Relaxed structures from a DFT study of these cases, among others:
- gaseous Al(CH3)3
- the reaction Al(CH3)2* + F* + Al(CH3)3(g) → Al(CH3)3* + AlF(CH3)2(g) at a top Al atom (originally bonded to 4 F and 2 O) on amorphous AlOF
- the reaction Al(CH3)2* + F* + CH4(g) → Al(CH3)3* + HF(g) at a top Al atom (originally bonded to 4 F and 2 O) on amorphous AlOF
- the reaction Al* + 3 F* + 2 Al(CH3)3(g) → Al vacancy + 3 AlF(CH3)2(g) at a top Al atom (originally bonded to 4 F and 2 O) on amorphous AlOF
- a top Al atom (originally bonded to 4 F and 2 O) carrying 2 CH3 (the surface has 2 F fewer) on amorphous AlOF
- a top Al atom (originally bonded to 4 F and 2 O) carrying 3 CH3 (the surface has 3 F fewer) on amorphous AlOF
- the vacancy left by removing a top Al atom (originally bonded to 4 F and 2 O) and 3 F on amorphous AlOF
- the reaction Al(CH3)3* → Al vacancy + Al(CH3)3(g) at a top Al atom (originally bonded to 4 F and 2 O) on amorphous AlOF

They can include metastable forms and reference structures, such as a clean host or a free molecule. Learned potentials proposed many of the starting structures, and made any amorphous part.

A slab (Al36C3F33H9O36), relaxed in r2SCAN+rVV10 with the first 50 atoms held:
117
Lattice="11.8 0 0 0 11.8 0 0 0 30" pbc="T T F"
F 10.697 7.894 6
F 9.956 0.698 6.312
F 0.081 10.541 6.388
F 7.578 2.884 6.626
F 10.168 3.12 6.922
Al 11.182 9.065 7.038
F 0.736 4.896 7.112
F 4.406 11.67 7.09
F 0.494 1.266 7.216
F 5.581 4.692 7.21
Al 8.903 1.732 7.39
Al 10.992 11.716 7.613
F 3.149 5.864 7.743
O 7.801 0.434 7.751
O 10.007 10.14 7.834
Al 11.315 3.894 7.93
F 7.989 8.231 7.868
F 2.638 10.022 7.952
Al 6.657 3.512 8.078
O 0.449 8.503 8.326
O 5.63 2.116 8.474
Al 1.987 4.706 8.517
Al 3.735 11.307 8.586
O 10.121 1.186 8.706
Al 4.669 5.369 8.722
Al 6.506 0.613 8.793
F 8.25 3.054 8.789
O 0.904 3.211 8.783
F 10.396 4.955 8.819
Al 1.187 1.349 8.881
O 0.516 11.398 8.9
O 2.969 1.115 9.017
O 3.532 3.892 8.958
O 5.281 7.063 9.12
Al 8.951 9.459 9.069
Al 6.886 7.761 9.151
Al 1.305 9.852 9.228
F 1.041 6.029 9.378
O 5.343 11.234 9.398
Al 4.187 2.355 9.492
O 6.14 4.533 9.494
Al 11.675 7.544 9.806
O 9.956 8.141 9.762
O 7.263 9.385 9.835
O 7.86 6.577 10.014
F 2.766 10.49 10.148
Al 9.255 0.782 10.188
F 3.42 5.972 10.242
F 9.342 10.8 10.253
O 7.462 0.971 10.381
F 0.793 1.436 10.619
O 0.825 8.845 10.717
Al 4.548 7.195 10.795
Al 5.928 10.297 10.797
Al 7.08 5.219 11.034
O 4.905 1.958 11.058
Al 9.272 7.02 11.086
O 4.885 8.885 11.096
O 11.04 6.396 11.169
Al 6.66 2.155 11.467
F 2.459 3.3 11.503
O 10.057 1.14 11.643
O 7.363 3.646 11.689
O 5.596 6.103 11.714
F 11.77 3.494 11.82
O 4.762 11.107 12.069
F 2.642 0.983 12.207
Al 1.128 2.135 12.169
F 7.184 10.461 12.196
Al 11.741 5.229 12.277
O 8.296 6.004 12.324
O 9.206 8.243 12.418
Al 0.756 9.304 12.396
Al 3.946 9.561 12.543
Al 4.52 1.022 12.6
O 1.643 5.38 12.721
O 3.62 7.628 12.703
Al 10.663 0.145 12.867
O 2.235 10.139 12.905
O 11.102 10.154 12.949
O 6.368 1.221 13
Al 2.94 4.075 13.076
O 0.476 0.799 13.216
F 0.884 7.792 13.23
F 4.146 2.78 13.337
Al 5.038 6.505 13.312
Al 9.407 9.629 13.427
H 9.778 4.791 13.537
Al 7.355 11.701 13.473
Al 8.098 7.246 13.571
O 9.088 11.41 13.647
F 1.686 2.977 13.738
Al 2.381 6.692 13.654
Al 1.962 11.68 13.829
O 3.827 5.382 13.858
C 10.766 4.977 13.975
O 6.335 7.382 14.041
H 7.846 3.331 14.13
F 4.847 9.428 14.097
F 3.644 0.408 14.178
H 11.274 4.126 14.432
H 10.915 5.914 14.513
O 8.209 8.908 14.513
F 6.634 10.901 14.813
Al 6.453 9.007 14.941
F 8.602 6.343 15.046
C 8.18 3.283 15.172
H 8.752 2.354 15.303
F 2.167 7.025 15.26
F 1.413 11.235 15.324
Al 9.314 4.799 15.621
H 7.295 3.193 15.808
F 6.061 8.82 16.523
C 10.235 5.121 17.29
H 10.877 6.006 17.259
H 10.87 4.276 17.572
H 9.53 5.267 18.113

A slab (Al36C3F33H9O36), relaxed in r2SCAN+rVV10 with the first 50 atoms held:
117
Lattice="11.8 0 0 0 11.8 0 0 0 30" pbc="T T F"
F 10.697 7.894 6
F 9.956 0.698 6.312
F 0.081 10.541 6.388
F 7.578 2.884 6.626
F 10.168 3.12 6.922
Al 11.182 9.065 7.038
F 0.736 4.896 7.112
F 4.406 11.67 7.09
F 0.494 1.266 7.216
F 5.581 4.692 7.21
Al 8.903 1.732 7.39
Al 10.992 11.716 7.613
F 3.149 5.864 7.743
O 7.801 0.434 7.751
O 10.007 10.14 7.834
Al 11.315 3.894 7.93
F 7.989 8.231 7.868
F 2.638 10.022 7.952
Al 6.657 3.512 8.078
O 0.449 8.503 8.326
O 5.63 2.116 8.474
Al 1.987 4.706 8.517
Al 3.735 11.307 8.586
O 10.121 1.186 8.706
Al 4.669 5.369 8.722
Al 6.506 0.613 8.793
F 8.25 3.054 8.789
O 0.904 3.211 8.783
F 10.396 4.955 8.819
Al 1.187 1.349 8.881
O 0.516 11.398 8.9
O 2.969 1.115 9.017
O 3.532 3.892 8.958
O 5.281 7.063 9.12
Al 8.951 9.459 9.069
Al 6.886 7.761 9.151
Al 1.305 9.852 9.228
F 1.041 6.029 9.378
O 5.343 11.234 9.398
Al 4.187 2.355 9.492
O 6.14 4.533 9.494
Al 11.675 7.544 9.806
O 9.956 8.141 9.762
O 7.263 9.385 9.835
O 7.86 6.577 10.014
F 2.766 10.49 10.148
Al 9.255 0.782 10.188
F 3.42 5.972 10.242
F 9.342 10.8 10.253
O 7.462 0.971 10.381
F 0.781 1.433 10.613
O 0.771 8.876 10.715
Al 5.947 10.297 10.792
Al 4.492 7.193 10.926
Al 7.061 5.225 10.956
O 4.914 1.987 11.062
Al 9.271 7.041 11.074
O 5.024 8.864 11.138
O 11.013 6.384 11.187
Al 6.669 2.169 11.459
F 2.437 3.37 11.503
O 10.036 1.179 11.644
O 7.378 3.674 11.695
O 5.598 6.018 11.741
F 11.786 3.501 11.758
Al 1.137 2.147 12.149
O 4.743 11.119 12.054
F 2.645 1.039 12.164
F 7.212 10.518 12.154
Al 11.671 5.199 12.302
O 8.275 6.05 12.337
O 3.282 7.761 12.28
O 9.213 8.293 12.385
Al 0.725 9.313 12.403
Al 3.866 9.543 12.421
Al 4.496 1.031 12.58
Al 10.651 0.188 12.867
O 1.531 5.4 12.858
O 2.179 10.203 12.896
O 11.066 10.207 12.938
O 6.36 1.265 13.014
Al 2.872 4.123 13.081
O 0.466 0.835 13.212
H 9.554 4.816 13.184
F 4.12 2.845 13.335
F 0.748 7.824 13.272
Al 9.37 9.703 13.378
H 7.057 4.59 13.491
Al 5.489 5.9 13.48
Al 2.447 6.805 13.503
Al 8.097 7.368 13.522
Al 7.306 11.7 13.467
F 1.661 2.98 13.734
O 3.823 5.458 13.733
O 9.053 11.479 13.659
C 10.437 4.672 13.835
Al 1.929 11.696 13.851
O 6.347 7.323 14.027
F 4.747 9.315 13.994
H 10.785 3.672 14.075
F 3.611 0.459 14.16
O 8.1 9.011 14.411
H 10.74 5.45 14.536
C 6.844 4.468 14.573
F 6.478 10.906 14.745
H 6.34 3.524 14.753
Al 6.324 8.984 14.845
F 8.78 6.521 14.987
F 2.471 7.34 15.074
Al 8.763 4.739 15.174
H 6.46 5.264 15.225
F 1.39 11.314 15.366
F 6.006 8.806 16.448
H 9.381 2.984 16.919
C 9.288 4.074 16.908
H 10.251 4.477 17.231
H 8.552 4.333 17.674

A slab (Al36C3F33H9O36), relaxed in r2SCAN+rVV10 with the first 50 atoms held:
117
Lattice="11.8 0 0 0 11.8 0 0 0 30" pbc="T T F"
F 10.697 7.894 6
F 9.956 0.698 6.312
F 0.081 10.541 6.388
F 7.578 2.884 6.626
F 10.168 3.12 6.922
Al 11.182 9.065 7.038
F 0.736 4.896 7.112
F 4.406 11.67 7.09
F 0.494 1.266 7.216
F 5.581 4.692 7.21
Al 8.903 1.732 7.39
Al 10.992 11.716 7.613
F 3.149 5.864 7.743
O 7.801 0.434 7.751
O 10.007 10.14 7.834
Al 11.315 3.894 7.93
F 7.989 8.231 7.868
F 2.638 10.022 7.952
Al 6.657 3.512 8.078
O 0.449 8.503 8.326
O 5.63 2.116 8.474
Al 1.987 4.706 8.517
Al 3.735 11.307 8.586
O 10.121 1.186 8.706
Al 4.669 5.369 8.722
Al 6.506 0.613 8.793
F 8.25 3.054 8.789
O 0.904 3.211 8.783
F 10.396 4.955 8.819
Al 1.187 1.349 8.881
O 0.516 11.398 8.9
O 2.969 1.115 9.017
O 3.532 3.892 8.958
O 5.281 7.063 9.12
Al 8.951 9.459 9.069
Al 6.886 7.761 9.151
Al 1.305 9.852 9.228
F 1.041 6.029 9.378
O 5.343 11.234 9.398
Al 4.187 2.355 9.492
O 6.14 4.533 9.494
Al 11.675 7.544 9.806
O 9.956 8.141 9.762
O 7.263 9.385 9.835
O 7.86 6.577 10.014
F 2.766 10.49 10.148
Al 9.255 0.782 10.188
F 3.42 5.972 10.242
F 9.342 10.8 10.253
O 7.462 0.971 10.381
F 0.839 1.434 10.623
O 0.822 8.846 10.716
Al 4.527 7.204 10.787
Al 5.909 10.285 10.801
Al 7.073 5.23 11.023
O 4.797 8.912 11.011
O 4.922 1.988 11.066
Al 9.271 7.034 11.086
O 11.027 6.396 11.198
Al 6.685 2.163 11.469
F 2.471 3.378 11.536
O 10.096 1.216 11.596
F 0.008 3.511 11.748
O 7.41 3.656 11.666
O 5.588 6.116 11.707
O 4.737 11.142 12.014
F 2.657 1.035 12.226
Al 1.15 2.175 12.159
Al 11.651 5.193 12.331
O 8.273 6.058 12.339
O 9.233 8.289 12.393
Al 0.717 9.342 12.383
Al 3.855 9.614 12.43
F 6.911 9.959 12.408
Al 4.565 1.042 12.607
O 3.604 7.67 12.669
Al 10.67 0.222 12.832
O 1.535 5.402 12.863
O 2.191 10.198 12.867
O 11.082 10.231 12.891
O 6.393 1.25 13.012
Al 2.912 4.117 13.13
O 0.48 0.851 13.211
H 9.504 4.694 13.336
Al 5.056 6.543 13.306
F 0.862 7.857 13.258
Al 9.379 9.743 13.324
F 4.14 2.83 13.362
O 9.062 11.5 13.546
Al 8.152 7.33 13.566
Al 2.365 6.756 13.659
F 1.675 2.989 13.758
H 6.737 4.402 13.759
Al 1.972 11.739 13.807
C 10.471 4.668 13.868
O 3.799 5.458 13.85
O 6.341 7.587 13.894
F 4.769 9.565 14.045
Al 7.606 0.589 14.078
Al 6.538 9.391 14.099
F 3.678 0.425 14.168
H 10.816 3.687 14.191
O 8.236 9.03 14.472
H 10.675 5.438 14.612
C 6.863 4.433 14.847
F 6.662 11.06 14.807
F 8.775 6.528 15.028
F 8.182 1.675 15.19
H 6.427 3.516 15.241
Al 8.728 4.726 15.347
H 6.29 5.261 15.29
F 2.295 7.217 15.251
F 1.457 11.29 15.315
H 9.908 3.257 17.049
C 9.569 4.296 17.035
H 10.438 4.926 17.248
H 8.871 4.409 17.868

A slab (Al36C3F33H9O36), relaxed in r2SCAN+rVV10 with the first 50 atoms held:
117
Lattice="11.8 0 0 0 11.8 0 0 0 30" pbc="T T F"
F 10.697 7.894 6
F 9.956 0.698 6.312
F 0.081 10.541 6.388
F 7.578 2.884 6.626
F 10.168 3.12 6.922
Al 11.182 9.065 7.038
F 0.736 4.896 7.112
F 4.406 11.67 7.09
F 0.494 1.266 7.216
F 5.581 4.692 7.21
Al 8.903 1.732 7.39
Al 10.992 11.716 7.613
F 3.149 5.864 7.743
O 7.801 0.434 7.751
O 10.007 10.14 7.834
Al 11.315 3.894 7.93
F 7.989 8.231 7.868
F 2.638 10.022 7.952
Al 6.657 3.512 8.078
O 0.449 8.503 8.326
O 5.63 2.116 8.474
Al 1.987 4.706 8.517
Al 3.735 11.307 8.586
O 10.121 1.186 8.706
Al 4.669 5.369 8.722
Al 6.506 0.613 8.793
F 8.25 3.054 8.789
O 0.904 3.211 8.783
F 10.396 4.955 8.819
Al 1.187 1.349 8.881
O 0.516 11.398 8.9
O 2.969 1.115 9.017
O 3.532 3.892 8.958
O 5.281 7.063 9.12
Al 8.951 9.459 9.069
Al 6.886 7.761 9.151
Al 1.305 9.852 9.228
F 1.041 6.029 9.378
O 5.343 11.234 9.398
Al 4.187 2.355 9.492
O 6.14 4.533 9.494
Al 11.675 7.544 9.806
O 9.956 8.141 9.762
O 7.263 9.385 9.835
O 7.86 6.577 10.014
F 2.766 10.49 10.148
Al 9.255 0.782 10.188
F 3.42 5.972 10.242
F 9.342 10.8 10.253
O 7.462 0.971 10.381
F 0.819 1.449 10.622
O 0.77 8.879 10.712
Al 5.934 10.291 10.799
Al 4.472 7.21 10.896
Al 7.055 5.226 10.951
O 4.919 8.898 11.028
O 4.918 2.004 11.066
Al 9.273 7.045 11.073
O 11.017 6.392 11.198
Al 6.677 2.166 11.468
F 2.447 3.419 11.517
O 10.068 1.237 11.606
O 7.374 3.682 11.707
O 5.604 6.064 11.715
F 11.798 3.537 11.751
O 4.707 11.144 11.983
F 2.652 1.08 12.206
Al 1.151 2.197 12.152
Al 11.663 5.216 12.33
O 3.26 7.8 12.265
Al 3.773 9.602 12.294
O 8.305 6.061 12.35
O 9.243 8.311 12.376
Al 0.693 9.348 12.389
F 6.945 10.01 12.402
Al 4.54 1.028 12.578
Al 10.659 0.25 12.843
O 1.519 5.439 12.896
O 2.141 10.258 12.853
O 11.053 10.267 12.887
O 6.36 1.252 13.004
Al 2.893 4.175 13.096
O 0.466 0.893 13.217
H 9.541 4.811 13.188
F 0.737 7.878 13.29
Al 9.352 9.78 13.303
F 4.134 2.908 13.352
H 7.12 4.726 13.512
Al 5.499 6.015 13.454
Al 2.439 6.858 13.506
Al 8.197 7.37 13.556
O 9.042 11.535 13.577
F 1.674 3.027 13.744
O 3.833 5.543 13.72
Al 1.949 11.758 13.816
C 10.408 4.629 13.852
O 6.381 7.509 13.873
F 4.722 9.448 13.915
H 10.752 3.617 14.043
Al 6.48 9.329 14.03
Al 7.541 0.556 14.081
F 3.661 0.462 14.151
O 8.209 9.038 14.445
C 6.775 4.626 14.559
H 10.724 5.375 14.581
H 6.201 3.727 14.744
F 6.586 11.011 14.77
F 8.773 6.486 15.01
F 2.498 7.418 15.073
F 8.03 1.711 15.18
Al 8.719 4.665 15.187
H 6.538 5.464 15.224
F 1.448 11.364 15.344
H 9.568 3.093 16.991
C 9.221 4.128 16.969
H 10.021 4.757 17.37
H 8.376 4.192 17.659

A slab (Al36C3F33H9O36), relaxed in r2SCAN+rVV10 with the first 50 atoms held:
117
Lattice="11.8 0 0 0 11.8 0 0 0 30" pbc="T T F"
F 10.697 7.894 6
F 9.956 0.698 6.312
F 0.081 10.541 6.388
F 7.578 2.884 6.626
F 10.168 3.12 6.922
Al 11.182 9.065 7.038
F 0.736 4.896 7.112
F 4.406 11.67 7.09
F 0.494 1.266 7.216
F 5.581 4.692 7.21
Al 8.903 1.732 7.39
Al 10.992 11.716 7.613
F 3.149 5.864 7.743
O 7.801 0.434 7.751
O 10.007 10.14 7.834
Al 11.315 3.894 7.93
F 7.989 8.231 7.868
F 2.638 10.022 7.952
Al 6.657 3.512 8.078
O 0.449 8.503 8.326
O 5.63 2.116 8.474
Al 1.987 4.706 8.517
Al 3.735 11.307 8.586
O 10.121 1.186 8.706
Al 4.669 5.369 8.722
Al 6.506 0.613 8.793
F 8.25 3.054 8.789
O 0.904 3.211 8.783
F 10.396 4.955 8.819
Al 1.187 1.349 8.881
O 0.516 11.398 8.9
O 2.969 1.115 9.017
O 3.532 3.892 8.958
O 5.281 7.063 9.12
Al 8.951 9.459 9.069
Al 6.886 7.761 9.151
Al 1.305 9.852 9.228
F 1.041 6.029 9.378
O 5.343 11.234 9.398
Al 4.187 2.355 9.492
O 6.14 4.533 9.494
Al 11.675 7.544 9.806
O 9.956 8.141 9.762
O 7.263 9.385 9.835
O 7.86 6.577 10.014
F 2.766 10.49 10.148
Al 9.255 0.782 10.188
F 3.42 5.972 10.242
F 9.342 10.8 10.253
O 7.462 0.971 10.381
F 0.88 1.485 10.648
O 0.724 8.904 10.681
Al 6.985 5.17 10.909
Al 4.461 7.223 10.903
Al 5.992 10.279 10.891
Al 9.276 7.063 11.021
O 4.881 8.932 11.015
O 4.884 1.99 11.06
O 10.99 6.438 11.132
Al 6.666 2.147 11.504
O 10.271 1.278 11.582
O 7.423 3.629 11.567
O 5.637 6.099 11.709
Al 0.105 2.18 12.043
O 4.59 11.179 12.04
F 11.237 3.815 12.08
O 3.134 7.805 12.134
Al 3.645 9.609 12.219
F 8.354 5.793 12.251
Al 0.484 9.321 12.349
F 1.702 2.922 12.429
O 7.115 9.985 12.371
O 9.082 8.046 12.519
Al 4.542 1.082 12.586
Al 11.551 5.61 12.569
O 10.752 10.203 12.684
O 1.933 10.264 12.819
Al 10.46 0.142 12.942
Al 8.882 9.769 12.914
O 6.295 1.254 13.041
O 1.443 5.421 13.02
F 4.03 2.903 13.221
F 0.506 7.823 13.162
O 0.265 0.847 13.276
Al 2.713 4.103 13.549
Al 5.55 5.969 13.479
Al 2.502 6.82 13.456
O 8.848 11.582 13.498
F 3.127 0.734 13.691
O 3.824 5.573 13.702
O 10.343 5.911 13.787
Al 8.57 6.781 13.795
O 6.6 7.407 13.841
F 4.648 9.231 13.753
Al 6.422 9.167 13.813
Al 1.636 11.66 13.878
H 9.446 3.05 14.09
F 6.522 4.782 14.135
Al 7.313 0.389 14.186
F 8.226 9.235 14.519
F 6.353 10.781 14.72
H 11.068 2.745 14.817
F 2.435 7.659 14.886
C 10.065 3.163 14.989
F 2.08 3.54 14.981
Al 10.365 5.071 15.363
F 1.304 11.236 15.423
F 7.589 1.211 15.581
H 9.613 2.575 15.788
C 8.481 6.381 15.769
H 8.465 5.325 16.119
H 7.465 6.657 16.053
H 9.143 6.954 16.425
H 0.749 5.176 16.625
H 0.029 6.781 16.597
C 11.601 5.717 16.705
H 11.235 5.561 17.724

A slab (Al36C3F33H9O36), relaxed in r2SCAN+rVV10 with the first 50 atoms held:
117
Lattice="11.8 0 0 0 11.8 0 0 0 30" pbc="T T F"
F 10.697 7.894 6
F 9.956 0.698 6.312
F 0.081 10.541 6.388
F 7.578 2.884 6.626
F 10.168 3.12 6.922
Al 11.182 9.065 7.038
F 0.736 4.896 7.112
F 4.406 11.67 7.09
F 0.494 1.266 7.216
F 5.581 4.692 7.21
Al 8.903 1.732 7.39
Al 10.992 11.716 7.613
F 3.149 5.864 7.743
O 7.801 0.434 7.751
O 10.007 10.14 7.834
Al 11.315 3.894 7.93
F 7.989 8.231 7.868
F 2.638 10.022 7.952
Al 6.657 3.512 8.078
O 0.449 8.503 8.326
O 5.63 2.116 8.474
Al 1.987 4.706 8.517
Al 3.735 11.307 8.586
O 10.121 1.186 8.706
Al 4.669 5.369 8.722
Al 6.506 0.613 8.793
F 8.25 3.054 8.789
O 0.904 3.211 8.783
F 10.396 4.955 8.819
Al 1.187 1.349 8.881
O 0.516 11.398 8.9
O 2.969 1.115 9.017
O 3.532 3.892 8.958
O 5.281 7.063 9.12
Al 8.951 9.459 9.069
Al 6.886 7.761 9.151
Al 1.305 9.852 9.228
F 1.041 6.029 9.378
O 5.343 11.234 9.398
Al 4.187 2.355 9.492
O 6.14 4.533 9.494
Al 11.675 7.544 9.806
O 9.956 8.141 9.762
O 7.263 9.385 9.835
O 7.86 6.577 10.014
F 2.766 10.49 10.148
Al 9.255 0.782 10.188
F 3.42 5.972 10.242
F 9.342 10.8 10.253
O 7.462 0.971 10.381
F 0.837 1.45 10.65
O 0.754 8.879 10.679
Al 7.024 5.177 10.904
Al 4.483 7.221 10.926
Al 5.977 10.277 10.862
Al 9.32 6.973 11.005
O 4.827 1.952 11.055
O 4.889 8.931 11.069
O 11.078 6.463 11.16
Al 6.594 2.131 11.475
O 10.213 1.134 11.656
O 7.186 3.654 11.704
O 5.738 6.195 11.741
F 8.717 5.489 11.895
F 11.294 3.667 11.952
O 4.592 11.166 12.049
Al 0.067 2.018 12.096
O 3.225 7.747 12.224
Al 3.653 9.584 12.297
O 7.199 10.295 12.255
Al 0.484 9.189 12.366
Al 4.482 1.057 12.596
F 1.671 2.708 12.579
Al 11.598 5.454 12.55
O 8.894 7.789 12.608
O 10.675 9.953 12.693
O 1.903 10.185 12.825
O 6.28 1.222 13.002
O 1.526 5.281 12.953
Al 8.717 9.501 13
Al 10.409 11.695 12.952
F 0.651 7.717 13.212
O 0.188 0.664 13.315
F 4.044 2.755 13.264
Al 5.576 5.896 13.467
Al 2.556 6.679 13.462
Al 7.146 11.602 13.453
Al 2.709 3.969 13.574
O 3.908 5.362 13.648
F 3.085 0.629 13.715
O 8.873 11.35 13.717
O 10.439 5.581 13.76
Al 8.859 6.244 13.759
Al 1.605 11.543 13.924
O 7.185 5.492 14.009
F 4.364 9.541 14.001
F 5.6 7.524 14.187
F 7.639 9.04 14.454
F 6.221 10.97 14.787
Al 5.862 9.15 14.877
F 2.572 7.393 14.957
H 9.298 3.368 15.071
F 2.184 3.469 15.062
H 9.641 7.502 15.426
F 1.298 11.112 15.47
H 7.777 2.597 15.555
C 8.492 3.39 15.812
Al 7.555 5.111 15.772
C 8.934 6.763 15.829
H 8.243 7.366 16.427
H 9.602 6.21 16.502
F 5.743 8.949 16.493
H 5.138 4.842 16.582
H 8.928 3.124 16.778
C 5.99 5.47 16.875
H 5.638 6.505 16.872
H 6.191 5.214 17.92

A slab (Al36C3F33H9O36), relaxed in r2SCAN+rVV10 with the first 50 atoms held:
117
Lattice="11.8 0 0 0 11.8 0 0 0 30" pbc="T T F"
F 10.697 7.894 6
F 9.956 0.698 6.312
F 0.081 10.541 6.388
F 7.578 2.884 6.626
F 10.168 3.12 6.922
Al 11.182 9.065 7.038
F 0.736 4.896 7.112
F 4.406 11.67 7.09
F 0.494 1.266 7.216
F 5.581 4.692 7.21
Al 8.903 1.732 7.39
Al 10.992 11.716 7.613
F 3.149 5.864 7.743
O 7.801 0.434 7.751
O 10.007 10.14 7.834
Al 11.315 3.894 7.93
F 7.989 8.231 7.868
F 2.638 10.022 7.952
Al 6.657 3.512 8.078
O 0.449 8.503 8.326
O 5.63 2.116 8.474
Al 1.987 4.706 8.517
Al 3.735 11.307 8.586
O 10.121 1.186 8.706
Al 4.669 5.369 8.722
Al 6.506 0.613 8.793
F 8.25 3.054 8.789
O 0.904 3.211 8.783
F 10.396 4.955 8.819
Al 1.187 1.349 8.881
O 0.516 11.398 8.9
O 2.969 1.115 9.017
O 3.532 3.892 8.958
O 5.281 7.063 9.12
Al 8.951 9.459 9.069
Al 6.886 7.761 9.151
Al 1.305 9.852 9.228
F 1.041 6.029 9.378
O 5.343 11.234 9.398
Al 4.187 2.355 9.492
O 6.14 4.533 9.494
Al 11.675 7.544 9.806
O 9.956 8.141 9.762
O 7.263 9.385 9.835
O 7.86 6.577 10.014
F 2.766 10.49 10.148
Al 9.255 0.782 10.188
F 3.42 5.972 10.242
F 9.342 10.8 10.253
O 7.462 0.971 10.381
F 0.878 1.469 10.662
O 0.742 8.888 10.678
Al 7.022 5.177 10.914
Al 4.468 7.23 10.894
Al 5.946 10.263 10.866
Al 9.316 6.982 11.015
O 4.8 8.954 10.954
O 4.842 1.974 11.061
O 11.094 6.478 11.161
Al 6.612 2.121 11.494
O 10.24 1.183 11.622
O 7.24 3.641 11.675
O 5.72 6.217 11.715
F 8.815 5.481 11.89
F 11.318 3.72 11.955
O 4.551 11.189 11.959
Al 0.085 2.053 12.092
Al 3.548 9.635 12.14
O 3.175 7.777 12.158
Al 0.44 9.202 12.362
O 6.966 9.886 12.396
Al 11.663 5.486 12.502
Al 4.506 1.046 12.582
F 1.666 2.754 12.614
O 8.953 7.802 12.623
O 10.655 9.994 12.689
O 1.854 10.22 12.777
Al 10.398 11.738 12.906
O 6.277 1.208 13.015
O 1.565 5.33 12.969
Al 8.713 9.536 12.998
F 0.573 7.738 13.22
O 0.175 0.698 13.309
F 4.044 2.78 13.271
Al 5.659 5.952 13.466
Al 2.626 6.725 13.452
O 8.787 11.4 13.513
Al 2.767 4.018 13.592
F 3.086 0.633 13.694
O 3.96 5.435 13.674
O 10.506 5.595 13.779
Al 8.801 6.273 13.797
F 4.371 9.588 13.809
Al 6.122 9.402 13.886
Al 1.592 11.564 13.898
O 7.227 5.572 13.952
F 5.726 7.69 14.075
Al 7.345 0.433 14.162
F 7.815 9.122 14.544
F 6.25 10.966 14.778
F 2.629 7.541 14.891
F 2.196 3.576 15.083
F 7.773 1.351 15.448
H 9.312 3.221 15.416
F 1.283 11.108 15.438
H 11.054 2.94 15.589
Al 10.659 5.42 15.593
C 9.011 6.843 15.819
H 7.946 7.083 15.821
C 10.211 3.554 15.942
H 9.555 7.763 16.05
H 0.486 7.363 16.192
H 1.235 5.8 16.473
C 0.287 6.343 16.524
H 9.046 6.233 16.739
H 10.076 3.287 16.993
H 0.026 6.397 17.588

A slab (Al36C3F33H9O36), relaxed in r2SCAN+rVV10 with the first 50 atoms held:
117
Lattice="11.8 0 0 0 11.8 0 0 0 30" pbc="T T F"
F 10.697 7.894 6
F 9.956 0.698 6.312
F 0.081 10.541 6.388
F 7.578 2.884 6.626
F 10.168 3.12 6.922
Al 11.182 9.065 7.038
F 0.736 4.896 7.112
F 4.406 11.67 7.09
F 0.494 1.266 7.216
F 5.581 4.692 7.21
Al 8.903 1.732 7.39
Al 10.992 11.716 7.613
F 3.149 5.864 7.743
O 7.801 0.434 7.751
O 10.007 10.14 7.834
Al 11.315 3.894 7.93
F 7.989 8.231 7.868
F 2.638 10.022 7.952
Al 6.657 3.512 8.078
O 0.449 8.503 8.326
O 5.63 2.116 8.474
Al 1.987 4.706 8.517
Al 3.735 11.307 8.586
O 10.121 1.186 8.706
Al 4.669 5.369 8.722
Al 6.506 0.613 8.793
F 8.25 3.054 8.789
O 0.904 3.211 8.783
F 10.396 4.955 8.819
Al 1.187 1.349 8.881
O 0.516 11.398 8.9
O 2.969 1.115 9.017
O 3.532 3.892 8.958
O 5.281 7.063 9.12
Al 8.951 9.459 9.069
Al 6.886 7.761 9.151
Al 1.305 9.852 9.228
F 1.041 6.029 9.378
O 5.343 11.234 9.398
Al 4.187 2.355 9.492
O 6.14 4.533 9.494
Al 11.675 7.544 9.806
O 9.956 8.141 9.762
O 7.263 9.385 9.835
O 7.86 6.577 10.014
F 2.766 10.49 10.148
Al 9.255 0.782 10.188
F 3.42 5.972 10.242
F 9.342 10.8 10.253
O 7.462 0.971 10.381
F 0.747 1.461 10.624
O 0.767 8.867 10.751
Al 5.986 10.306 10.783
Al 4.553 7.199 10.874
Al 7.074 5.215 11.004
O 4.897 1.984 11.069
O 11.003 6.399 11.143
Al 9.258 7.033 11.074
O 5.095 8.862 11.148
Al 6.662 2.159 11.463
F 2.322 3.315 11.477
O 10.042 1.105 11.66
O 7.38 3.641 11.678
O 5.548 5.987 11.761
F 11.584 3.491 11.952
O 4.752 11.131 12.025
O 3.24 7.851 12.09
F 7.221 10.512 12.149
F 2.613 1.047 12.235
Al 1.02 2.164 12.187
Al 11.57 5.234 12.291
O 8.301 5.986 12.292
O 9.223 8.244 12.419
Al 0.759 9.348 12.432
Al 3.896 9.579 12.365
Al 4.507 1.024 12.571
O 1.503 5.394 12.559
Al 10.624 0.162 12.938
O 2.215 10.236 12.886
O 6.35 1.243 13.018
Al 2.81 4.15 13.013
O 11.093 10.157 13.029
Al 2.394 6.768 13.077
O 0.448 0.823 13.251
F 4.084 2.974 13.29
H 9.285 2.969 13.478
Al 5.449 5.856 13.525
F 1.028 7.878 13.475
Al 9.388 9.614 13.458
Al 7.321 11.688 13.461
Al 8.15 7.216 13.557
F 1.607 3.061 13.739
O 3.635 5.633 13.723
O 9.047 11.392 13.695
F 10.907 5.412 13.804
Al 1.978 11.75 13.822
H 7.278 4.367 13.871
F 4.712 9.248 13.949
O 6.365 7.306 13.966
F 3.683 0.504 14.161
O 8.178 8.868 14.516
C 9.434 2.959 14.561
C 6.431 4.487 14.57
F 6.499 10.804 14.69
H 10.504 2.888 14.782
H 5.999 3.51 14.765
Al 6.364 8.905 14.81
F 8.742 6.202 14.93
H 8.954 2.064 14.979
F 1.509 11.318 15.351
Al 8.622 4.492 15.453
H 6.586 5.033 15.511
F 5.897 8.74 16.383
C 8.515 4.593 17.386
H 7.918 5.439 17.738
H 8.087 3.685 17.82
H 9.511 4.706 17.825
